Relaxed structures: P4/mbm RbAlF4(001) on P21/c TaON(100)

1 cell of RbAlF4(001) on 1 of TaON(100), with [010] along [010]; the film is strained by +2.0% and −0.9% in the plane and −0.2% along its normal. The learned potential PET-MAD placed the film on the substrate, for up to three pairs of terminations. DFT then relaxed up to 6 Å on each side of the interface, with the rest of the substrate held and the rest of the film rigid, and the same atoms of each slab alone.

The interface (6 Al, 24 F, 16 N, 16 O, 6 Rb and 16 Ta atoms), relaxed in r2SCAN+rVV10:
84
Lattice="5.0313 0 0 0 5.1739 0 0 0 53.76" pbc="T T F"
O 1.169 0.209 7.205
O 1.349 2.797 7.205
Ta 2.157 1.401 8.347
Ta 0.357 3.987 8.35
N 3.767 0.172 8.938
N 3.779 2.757 8.94
N 1.295 0.059 9.692
N 1.22 2.645 9.693
Ta 4.754 1.399 10.307
Ta 2.793 3.986 10.305
O 3.395 2.288 11.433
O 4.152 4.875 11.432
O 0.858 1.373 12.086
O 1.659 3.96 12.084
Ta 2.291 2.242 13.189
Ta 0.225 4.829 13.189
N 3.742 0.995 13.92
N 3.805 3.582 13.92
N 1.29 0.886 14.48
N 1.226 3.473 14.48
Ta 4.807 2.226 15.211
Ta 2.74 4.813 15.211
O 4.168 0.496 16.335
O 3.379 3.083 16.335
O 0.864 2.208 16.953
O 1.652 4.795 16.953
Ta 0.225 0.478 18.077
Ta 2.291 3.065 18.077
N 3.742 1.818 18.808
N 3.805 4.405 18.808
N 1.29 1.709 19.368
N 1.226 4.296 19.368
Ta 2.74 0.463 20.099
Ta 4.807 3.049 20.099
O 4.177 1.321 21.212
O 3.371 3.908 21.212
O 1.64 0.433 21.857
O 0.876 3.02 21.857
Ta 0.267 1.304 22.978
Ta 2.25 3.891 22.978
N 3.804 0.062 23.595
N 3.746 2.651 23.595
N 1.284 2.546 24.344
N 1.236 5.133 24.346
Ta 2.874 1.339 24.939
Ta 4.676 3.926 24.946
O 3.919 2.455 26.074
O 3.642 5.052 26.077
Rb 4.224 1.185 28.952
F 1.712 1.142 29.746
F 4.296 3.77 29.74
F 3.239 0.112 31.505
Al 1.74 1.166 31.511
F 0.245 2.221 31.519
F 2.78 2.676 31.478
Al 4.26 3.755 31.5
F 0.71 4.828 31.563
F 1.761 1.19 33.271
F 4.231 3.743 33.263
Rb 4.255 1.173 34.623
Rb 1.739 3.759 34.623
F 1.74 1.172 35.975
F 4.254 3.759 35.974
F 3.244 0.122 37.735
Al 1.739 1.172 37.735
F 0.231 2.22 37.736
F 2.75 2.712 37.734
Al 4.254 3.758 37.734
F 0.726 4.807 37.735
F 1.738 1.172 39.494
F 4.256 3.759 39.495
Rb 4.255 1.173 40.846
Rb 1.739 3.759 40.846
F 1.74 1.165 42.231
F 4.245 3.765 42.223
F 3.212 0.092 43.995
Al 1.733 1.17 43.992
F 0.252 2.242 43.969
F 2.754 2.698 43.986
Al 4.25 3.755 43.981
F 0.712 4.814 43.988
F 4.255 3.746 45.748
F 1.726 1.177 45.759
Rb 1.74 3.764 46.538

The strained slab of P4/mbm RbAlF4(001) alone (6 Al, 24 F and 6 Rb atoms), relaxed in r2SCAN+rVV10:
36
Lattice="5.0313 0 0 0 5.1739 0 0 0 30.72" pbc="T T F"
Rb 4.26 1.156 6.566
F 1.744 1.164 7.363
F 4.255 3.743 7.353
F 3.241 0.106 9.122
Al 1.743 1.159 9.125
F 0.244 2.212 9.123
F 2.776 2.673 9.136
Al 4.258 3.746 9.114
F 0.707 4.821 9.128
F 1.742 1.155 10.885
F 4.261 3.748 10.877
Rb 4.261 1.16 12.246
Rb 1.746 3.746 12.245
F 1.747 1.16 13.597
F 4.26 3.746 13.596
F 3.251 0.109 15.357
Al 1.745 1.159 15.357
F 0.238 2.207 15.358
F 2.756 2.7 15.356
Al 4.261 3.746 15.357
F 0.733 4.794 15.357
F 1.744 1.159 17.117
F 4.263 3.746 17.118
Rb 4.261 1.16 18.469
Rb 1.746 3.746 18.468
F 4.252 3.752 19.845
F 1.746 1.153 19.853
F 3.218 0.08 21.617
Al 1.74 1.157 21.615
F 0.259 2.23 21.592
F 2.761 2.686 21.609
Al 4.257 3.743 21.604
F 0.719 4.802 21.611
F 1.732 1.164 23.381
F 4.262 3.733 23.371
Rb 1.747 3.751 24.16
